Relaxed surfaces of W3V2O14 (Cm)

Miller indices refer to the conventional cell with roughly a = 9.5 Å, b = 5.4 Å, c = 10.8 Å, beta = 107.1°. A slab's termination, or an adsorbate's site, needn't be the most stable one. Unless it was free, the lattice is the bulk crystal's, which may come from another functional.

A (001) slab (28 O, 4 V and 6 W atoms), relaxed in r2SCAN+rVV10:
38
Lattice="5.4377 0 0 -2.7156 4.711 0 0 0 35.776" pbc="T T F"
O 2.619 1.629 7.519
V 2.872 1.483 9.06
O -1.086 2.278 9.519
O 0.206 4.514 9.519
O 1.55 2.246 10.013
W 0.119 3.073 10.786
O -1.556 4.041 11.531
O -0.211 1.686 11.97
O 1.156 4.052 11.97
W -2.61 4.65 12.848
O 1.437 0.725 13.832
O 2.812 3.104 13.832
O 4.135 0.753 14.189
W 2.78 1.536 15.05
O 1.198 2.45 15.824
O 2.494 0.169 16.263
O 3.821 2.466 16.263
V -0.058 3.175 16.728
O 5.22 0.126 17.495
O 0.147 3.057 18.3
V -2.707 4.706 19.063
O 1.489 0.772 19.524
O 2.797 3.036 19.524
O 4.125 0.758 20.005
W 2.694 1.585 20.784
O 1.021 2.552 21.508
O 2.367 0.2 21.971
O 3.731 2.561 21.971
W -0.025 3.157 22.832
O -0.025 1.608 23.809
O 1.316 3.93 23.809
O -1.431 3.969 24.203
W 5.356 0.047 25.042
O 3.737 0.983 25.719
O 0.927 0.985 26.277
O 2.332 3.416 26.277
V 2.516 1.688 26.693
O 2.844 1.498 28.216

A (001) slab (42 O, 6 V and 9 W atoms), relaxed in r2SCAN+rVV10 with the first 21 atoms held:
57
Lattice="5.4377 0 0 -2.7156 4.711 0 0 0 45.9314" pbc="T T F"
O 5.262 0.102 17.525
O 0.117 3.074 18.251
V -2.707 4.706 19.101
O 1.465 0.788 19.601
O 2.771 3.049 19.601
O 4.107 0.769 20.001
W 2.704 1.579 20.844
O 1.059 2.53 21.637
O 2.411 0.177 22.015
O 3.773 2.534 22.015
W -0.019 3.153 22.928
O -0.053 1.619 23.928
O 1.294 3.948 23.928
O -1.446 3.977 24.227
W 5.371 0.038 25.133
O 3.817 0.937 25.956
O 1.007 0.947 26.332
O 2.404 3.366 26.332
V 2.545 1.671 26.832
O -0.287 3.308 27.681
O 2.721 1.57 28.406
O 2.597 1.642 7.465
V 2.85 1.495 9.006
O -1.108 2.29 9.465
O 0.184 4.527 9.465
O 1.528 2.259 9.957
W 0.097 3.086 10.733
O -1.576 4.052 11.48
O -0.23 1.697 11.915
O 1.137 4.063 11.915
W -2.632 4.663 12.796
O 1.414 0.737 13.782
O 2.789 3.118 13.782
O 4.112 0.766 14.131
W 2.758 1.548 14.998
O 1.182 2.459 15.781
O 2.483 0.18 16.211
O 3.806 2.47 16.211
V -0.079 3.188 16.679
V -0.077 3.186 29.25
O -0.023 1.519 29.72
O 1.395 3.972 29.72
O -1.404 3.953 30.184
W 5.325 0.065 30.976
O 3.652 1.032 31.709
O 0.926 1.039 32.161
O 2.284 3.39 32.161
W 2.604 1.637 33.029
O 2.601 0.091 34.008
O 3.942 2.413 34.008
O 1.196 2.451 34.396
W -0.169 3.24 35.239
O -1.784 4.173 35.923
O -0.474 1.896 36.474
O 0.843 4.175 36.474
V 5.145 0.169 36.892
O -2.684 4.693 38.417
